Relaxed structures from a DFT study of an O vacancy near the interface of amorphous Al2O3 on amorphous InGa3Zn2O8

They can include metastable forms and reference structures, such as a clean host or a free molecule. Learned potentials proposed many of the starting structures, and made any amorphous part.

A periodic cell (Al104Ga60In20O315Zn40, charge +2), relaxed in HSE06:
539
Lattice="11 11 0 -11 11 0 0 0 25.3497" pbc="T T T"
Ga -2.649 3.905 0.2
O -3.192 9.32 0.208
O 7.922 9.352 0.233
O 0.275 9.968 0.292
In 2.452 14.887 0.331
O 0.302 20.939 0.279
In 2.497 3.899 0.391
Zn -3.863 11.118 0.584
O -5.423 7.138 0.67
Zn 7.571 11.291 0.702
Zn -7.385 11.715 0.66
Zn 3.54 11.74 0.681
O 6.038 7.091 0.932
Ga -1.449 9.125 0.945
Ga -5.401 16.194 0.875
O 3.752 5.471 1.006
Ga 3.254 7.275 0.984
Ga 5.491 16.189 0.952
Ga 3.508 18.337 0.976
Ga -1.391 20.08 0.988
O -2.095 5.476 1.128
O -5.165 14.114 1.111
O 3.635 16.447 1.127
In -0.096 6.185 1.206
O 1.434 7.715 1.172
O 5.741 14.189 1.189
O 1.618 18.863 1.246
O -1.999 15.12 1.445
In 0.211 17.331 1.466
O -2.01 2.853 1.587
O -0.002 12.214 1.601
Zn -0.271 14.106 1.609
O 0.373 1.025 1.738
Zn -0.069 2.914 1.654
O -7.653 10.182 1.749
O -7.975 13.34 1.661
O 2.873 13.343 1.68
O 3.262 10.166 1.755
Zn 1.44 9.689 1.864
Zn -9.513 9.864 1.875
O -2.065 10.498 2.17
O 8.994 10.559 2.174
O -4.805 11.323 2.246
O 6.28 11.387 2.161
O 0.763 4.518 2.324
O -1.135 7.789 2.327
O -1.083 18.779 2.372
O 0.681 15.549 2.452
O 4.005 7.76 2.605
Ga -4.964 13.09 2.609
Ga 6.03 13.122 2.609
O -7.023 7.854 2.748
O -5.034 5.509 2.781
Zn -2.702 6.414 2.77
O -4.906 16.329 2.757
Ga 5.757 7.229 2.934
O -3.76 7.994 3.096
Ga -0.74 11.399 3.09
Ga 10.287 11.454 3.137
Zn -3.003 15.36 3.132
Zn -2.304 3.676 3.27
Ga -5.378 7.279 3.348
O 7.293 8.118 3.305
Ga -8.155 13.061 3.445
Ga -7.103 9.909 3.459
O 0.376 9.873 3.532
In -3.705 9.995 3.507
Ga 3.839 10.014 3.465
In 7.258 10.145 3.521
Ga 2.791 13.097 3.468
O 0.425 20.946 3.608
O -3.527 13.538 3.651
O -6.316 13.57 3.847
O 1.021 6.778 3.884
Ga -0.256 8.093 3.937
O 7.275 13.458 3.92
O 4.638 13.559 3.855
Zn 4.755 15.591 3.915
O 1 17.791 3.88
Ga -0.149 19.202 3.928
Zn -6.198 15.629 3.97
Ga 1.279 4.87 4.071
O -8.076 11.405 4.141
O 2.797 11.434 4.133
Zn 2.928 7.16 4.208
Ga 1.271 15.852 4.158
O -1 1.917 4.265
O -2.309 5.243 4.3
O -0.902 12.755 4.322
Zn 2.87 18.161 4.296
O -5.565 9.743 4.435
O 5.392 9.926 4.404
Zn -2.606 18.129 4.421
O 1.772 2.991 4.557
O 1.762 14.006 4.638
O 3.115 5.226 4.662
O 3.103 16.24 4.697
O -2.477 16.316 4.673
O 2.967 8.966 4.907
O 5.122 7.24 4.965
O -8.051 8.956 5.004
O -2.426 10.723 4.97
O 8.655 10.75 4.97
Zn 1.564 10.352 5.094
Ga -2.674 12.623 5.068
O -5.902 7.212 5.158
Zn -9.338 10.433 5.154
Ga 8.304 12.582 5.218
O -1.173 19.028 5.456
O -0.94 8.06 5.613
Ga -5.65 13.462 5.609
Ga 5.456 13.473 5.568
O 5.903 15.272 5.621
O -5.142 15.227 5.668
O 0.533 4.73 5.814
Zn -0.278 13.886 5.833
Zn -0.302 2.95 5.881
Ga 4.626 8.861 5.87
O -4.39 12.206 5.943
O 0.503 15.719 5.869
Ga -6.417 8.847 5.983
O 6.643 12.196 6.116
In -3.198 5.004 6.207
Zn 4.783 5.989 6.352
Zn 4.8 16.846 6.428
O -2.247 2.889 6.51
In 2.42 3.89 6.53
O -2.236 13.817 6.489
Zn -0.249 6.372 6.584
In 2.421 14.869 6.585
In -3.282 15.817 6.562
In -1.863 9.615 6.689
In 9.162 9.676 6.728
O 0.606 10.295 6.709
Zn -0.259 17.288 6.726
O 0.551 21.283 6.678
O -7.046 13.413 6.78
O 4.042 13.463 6.756
O 4.523 10.447 6.941
O -6.487 10.461 6.978
O -3.905 9.224 7.212
O 7.131 9.226 7.209
Ga -4.704 10.863 7.21
Ga 6.278 10.834 7.344
O 1.362 18.087 7.409
O 0.948 2.474 7.455
O -1.813 5.75 7.456
O 1.329 7.068 7.506
O 0.944 13.489 7.481
O -1.82 16.792 7.606
O -4.742 17.098 7.621
O 3.659 5.114 7.703
O -4.696 6.036 7.661
O 4.23 8.054 7.691
O -6.788 8.075 7.788
Ga 0.863 8.762 7.804
Zn -9.536 11.588 7.836
Zn 1.491 11.622 7.773
O 3.621 16.102 7.76
Ga 0.89 19.758 7.79
O -2.06 11.256 8.093
O 8.936 11.297 8.136
O -0.878 19.736 8.375
O -0.883 8.859 8.479
Ga -6.54 12.923 8.479
Ga 4.446 12.933 8.461
In -2.929 13.148 8.467
In 8.04 13.233 8.489
Ga 3.857 9.785 8.601
O -4.857 12.14 8.612
Zn 2.893 6.731 8.703
Ga -7.123 9.822 8.681
O 6.131 12.169 8.687
O -3.894 14.997 8.726
Zn 2.903 17.72 8.708
In -4.812 7.859 8.774
In 6.178 7.865 8.765
O 2.059 9.508 8.934
O -8.968 9.598 8.887
O 3.153 11.738 8.873
O -7.828 11.752 8.938
Ga -5.628 15.867 8.854
Ga 5.459 15.853 8.966
O -3.872 4.009 9.068
Ga 0.378 2.776 9.231
Zn -2.213 5.153 9.229
Ga 0.361 13.74 9.26
Zn -2.167 16.083 9.341
O -1.351 3.233 9.525
O -1.381 14.204 9.544
O 5.46 9.714 9.589
O 0.284 0.911 9.734
O -5.544 9.679 9.677
O 0.274 11.881 9.737
O -6.471 14.316 9.663
O 4.496 14.31 9.663
O 1.642 3.974 9.832
Ga -1.374 10.92 9.802
O 1.608 14.968 9.844
O 4.839 6.317 9.933
Ga -1.493 7.919 9.927
Ga 9.605 11.017 9.862
Ga -1.524 18.9 9.861
O -6.14 6.315 9.975
O -3.211 7.318 9.966
O -3.241 18.33 9.972
O -0.917 6.247 10.357
Zn -9.043 11.107 10.422
Zn 1.966 11.059 10.376
O -0.956 17.261 10.444
Zn -4.7 11.21 10.554
Zn 6.272 11.252 10.556
O -2.788 11.988 10.551
O 8.201 12.045 10.592
O 2.084 17.954 10.593
O 2.144 6.937 10.656
Ga 3.104 3.361 10.837
Ga 3.088 14.362 10.839
O -1.195 20.477 10.928
O -1.189 9.473 11.008
In 0.764 5.44 11.175
In 0.754 16.426 11.171
O -8.023 9.813 11.357
O 2.995 9.815 11.375
O 2.451 12.775 11.54
O -8.534 12.788 11.573
In -1.859 2.636 11.67
Ga 4.424 6.378 11.744
In -1.866 13.542 11.696
Zn -3.157 17.32 11.748
Zn -3.149 6.335 11.752
Ga 4.464 17.372 11.782
Ga 2.212 8.3 11.936
Ga 2.208 19.284 11.897
O -0.017 3.581 11.978
O 3.568 4.679 12.045
O -0.038 14.529 11.977
O 3.558 15.683 12.046
O -5.666 12.005 12.064
O 5.33 12.031 12.068
O -2.815 15.432 12.117
O -2.791 4.477 12.163
O -4.909 6.921 12.426
O 6.069 6.907 12.396
Zn -7.295 11.124 12.583
Zn 3.705 11.15 12.566
O -0.685 1.14 12.818
Ga 1.098 12.55 12.834
Ga -1.143 20.076 12.777
Ga 1.106 1.563 12.858
Ga -1.129 9.102 12.871
O -0.685 12.08 12.851
O -2.515 18.854 12.936
O 3.509 7.465 12.996
O -2.492 7.854 12.975
O 0.645 8.333 13.024
O 3.489 18.457 12.983
O 0.627 19.303 12.967
O 0.634 5.661 13.295
O 0.653 16.614 13.272
Ga -4.808 12.843 13.419
Ga 6.196 12.873 13.413
Ga 6.725 8.242 13.524
O -9.024 11.072 13.55
O 1.997 11.086 13.54
Ga -4.247 8.247 13.566
O -2.961 13.096 13.618
O 8.038 13.123 13.622
Al 0.064 4.072 13.698
O -4.996 14.654 13.683
O 5.998 14.678 13.679
Al 0.061 15.036 13.693
Al -3.174 4.101 13.847
Zn 4.138 4.151 13.779
O -4.435 10.039 13.805
O 6.554 10.033 13.776
Al -3.174 15.079 13.823
Zn 4.124 15.15 13.783
O 1.294 2.879 14.09
O 1.299 13.854 14.082
Al 0.72 18.032 14.246
Al 0.719 7.06 14.303
O 9.716 10.04 14.336
O -1.269 10.022 14.458
O -1.445 4.04 14.604
Ga -1.54 11.935 14.608
Ga 9.448 11.969 14.561
O -1.449 15.024 14.593
O -3.49 5.608 14.81
Al -7.256 7.493 14.842
Al 3.761 7.49 14.831
O -3.483 16.594 14.792
O 4.237 5.705 15.037
O 4.22 16.706 15.033
O -5.212 7.615 15.104
O 5.806 7.61 15.096
O -7.637 9.295 15.095
O 3.397 9.296 15.09
O -5.473 12.357 15.126
O 5.535 12.364 15.118
Al -9 10.467 15.19
Al 2.039 10.475 15.163
O 2.117 6.781 15.28
Al -4.512 10.842 15.341
Al 6.497 10.845 15.307
O 2.091 17.774 15.261
O -0.673 18.27 15.257
O -0.65 7.282 15.353
O 3.323 3.432 15.508
O 3.313 14.429 15.511
Al -5.108 5.795 15.641
Al -5.093 16.785 15.636
Al -2.213 17.48 15.741
Al -2.215 6.497 15.753
Al -1.046 19.992 15.785
O -0.45 1.907 15.883
Al 1.464 2.521 15.861
Al 2.588 5.124 15.899
O -2.916 11.371 15.925
O 8.1 11.358 15.898
O -0.432 12.903 15.898
Al 1.473 13.507 15.858
Al 2.564 16.12 15.891
Al -1.016 8.994 15.967
O 0.72 9.651 16.047
O 0.89 4.285 16.145
O -2.706 8.221 16.101
O -8.712 11.963 16.054
O 2.326 11.959 16.059
O 0.864 15.272 16.129
O -2.682 19.226 16.084
O 0.633 20.655 16.064
Al -6.181 13.696 16.176
Al 4.821 13.7 16.173
Al -1.131 3.568 16.401
Al -1.102 14.575 16.404
O -5.248 9.803 16.535
O 5.781 9.809 16.513
O -5.133 15.12 16.497
O 5.857 15.126 16.487
Al -4.381 8.217 16.745
Al 6.637 8.223 16.724
Al -6.917 9.359 16.737
Al 4.117 9.362 16.721
O -2.844 2.859 16.947
O -1.956 5.177 16.939
O -1.936 16.181 16.94
O -6.912 7.644 16.983
O 4.125 7.654 17.015
O -2.817 13.867 16.953
O -4.256 6.376 17.183
O -4.222 17.377 17.171
Al -3.616 4.408 17.361
Al -3.598 15.404 17.36
Al -2.936 12.212 17.486
Al 8.065 12.197 17.471
O 2.725 5.316 17.637
O -8.109 10.177 17.617
O 2.972 10.194 17.648
O 2.693 16.312 17.626
O -6.633 12.918 17.653
O 4.4 12.94 17.666
O 1.614 2.527 17.82
Al 1.218 9.617 17.774
O 1.628 13.527 17.817
Al 1.13 20.597 17.816
Al -8.274 12.003 17.922
Al 2.774 12.021 17.924
O -0.719 9.112 18.096
Al 2.948 17.982 18.147
O -0.627 3.455 18.225
Al 1.261 4.346 18.222
Al 2.965 6.989 18.16
O 1.496 7.956 18.239
O -4.37 11.621 18.34
O 6.635 11.609 18.34
O -0.61 14.462 18.256
Al 1.258 15.344 18.255
O 1.48 18.932 18.257
O -0.693 20.099 18.28
O 6.941 8.548 18.449
O -4.07 8.533 18.472
O -1.533 11.819 18.492
O 9.434 11.798 18.515
Al -0.002 1.803 18.572
O 0.209 5.729 18.587
O -10.036 11.206 18.618
O 0.995 11.191 18.611
Al 0.031 12.805 18.578
O 0.203 16.723 18.66
Al -3.649 6.831 18.928
Al -3.661 17.851 18.92
Al -1.44 5.055 18.96
Al -0.149 7.429 18.955
Al -1.443 16.051 19.002
Al -0.168 18.435 19.018
O -3.4 4.777 19.08
O -1.908 6.864 19.089
O -3.409 15.736 19.093
O -1.931 17.838 19.125
Al -5.808 12.514 19.186
Al 5.232 12.553 19.21
Al -1.423 10.249 19.335
Al -4.53 10.052 19.39
Al 6.483 10.071 19.372
Al 9.526 10.244 19.412
O -6.202 9.353 19.611
O 4.869 9.342 19.73
O -7.517 11.887 19.661
O 3.506 11.92 19.673
O 3.55 6.827 19.798
O 3.611 17.8 19.75
O 1.97 4.253 20.027
O 1.992 15.246 20.024
O -4.91 6.448 20.114
O 6.046 6.439 20.065
O -5.029 13.906 20.123
O 6.068 13.905 20.119
O -2.925 10.078 20.209
O 0.534 1.891 20.285
O 8.021 10.018 20.279
O 0.578 12.884 20.293
Al -9.963 11.149 20.504
Al 1.116 11.131 20.487
Al -4.803 15.699 20.468
Al 6.25 15.697 20.506
Al -5.998 7.831 20.603
O -8.865 9.723 20.595
O 2.244 9.722 20.62
O -5.194 11.438 20.619
O 5.805 11.468 20.642
O -1.137 4.706 20.694
O 0.289 7.495 20.676
Al 5.008 7.815 20.681
Al -7.183 10.407 20.661
Al 3.91 10.486 20.707
O 0.25 18.468 20.744
Al 3.005 5.495 20.789
O -0.443 10.313 20.768
O -1.169 15.721 20.773
Al 3.066 16.48 20.757
O -0.516 21.361 20.847
Al 1.391 3.058 21.203
Al 1.459 14.042 21.222
O 4.454 4.653 21.424
Al -4.42 12.804 21.43
O 4.478 15.581 21.353
Al 0.133 5.828 21.533
Al 1.843 8.124 21.536
Al 6.649 12.83 21.474
O -4.68 8.634 21.576
Al 0.226 16.784 21.569
Al 1.803 19.14 21.551
O 6.355 8.456 21.749
O 1.89 6.236 21.924
O 3.703 8.134 21.942
O -7.309 8.261 21.854
Al -3.274 9.534 21.852
Al 7.695 9.499 21.946
O -2.726 13.228 21.906
O 1.985 17.279 21.884
O -3.716 4.841 22.02
O 8.331 13.304 21.978
Al -2.182 14.986 22.003
O -3.764 15.843 21.981
Al -2.049 4.152 22.13
O -8.229 13.442 22.195
O 2.825 13.406 22.203
O -9.902 11.381 22.305
O 1.135 11.357 22.284
O 0.519 3.984 22.384
O 0.669 15.054 22.385
O -7.01 10.936 22.466
O 4.02 10.887 22.539
Al -0.255 10.156 22.569
Al -6.804 14.381 22.62
Al 4.227 14.388 22.636
Al -0.287 21.175 22.634
O -1.801 9.043 22.699
O -1.072 6.036 22.814
O -5.312 13.426 22.835
O 5.715 13.455 22.848
O -1.789 20.019 22.765
O -3.806 11.018 22.873
O 7.194 11.035 22.903
O 0.907 8.808 23.038
Al -8.432 11.841 23.023
O -0.726 17.041 23.046
Al 2.587 11.83 23.052
O 0.894 19.816 23.079
Al -4.347 5.727 23.419
O -5.907 6.374 23.366
Al -6.734 7.866 23.443
Al -5.546 10.709 23.442
Al -2.502 12.218 23.393
Al -4.303 16.796 23.386
Al -1.668 7.471 23.542
Al 4.318 7.946 23.544
Al 8.503 12.319 23.467
Al 5.477 10.78 23.589
Al -1.516 18.468 23.611
O 5.164 6.457 23.689
O -1.727 14.812 23.746
O -0.965 11.475 23.813
O -1.681 3.767 23.928
O 10.027 11.487 23.893
Al 0.078 4.016 24.044
O -3.343 7.079 23.999
Al 0.004 15.349 23.971
O -3.204 18.035 24.034
O -5.567 9.091 24.126
O 5.498 9.126 24.264
O -6.941 14.401 24.389
O 4.083 14.496 24.395
O 2.963 18.974 24.618
O 2.95 8.062 24.669
O -8.814 11.616 24.694
O 2.092 11.732 24.709
Al -5.324 13.546 24.712
O -4.328 15.545 24.72
O -4.325 4.557 24.815
Al 1.081 8.44 24.78
Al 5.747 13.596 24.755
Al 1.163 19.413 24.821
O -5.709 11.76 24.895
O 5.133 11.881 24.916
O -3.338 12.878 24.854
O 7.572 12.898 24.869
O 0.969 5.189 25.004
O -0.698 7.763 25.001
Al -4.37 8.123 25.016
O 0.423 13.822 25.005
O 0.574 2.64 25.063
Al 6.764 8.131 25.058
O 0.953 16.301 25.136
O -0.621 18.708 25.128
Al 0.451 0.788 25.203
Al 0.36 11.927 25.165
Ga -2.775 14.644 25.256
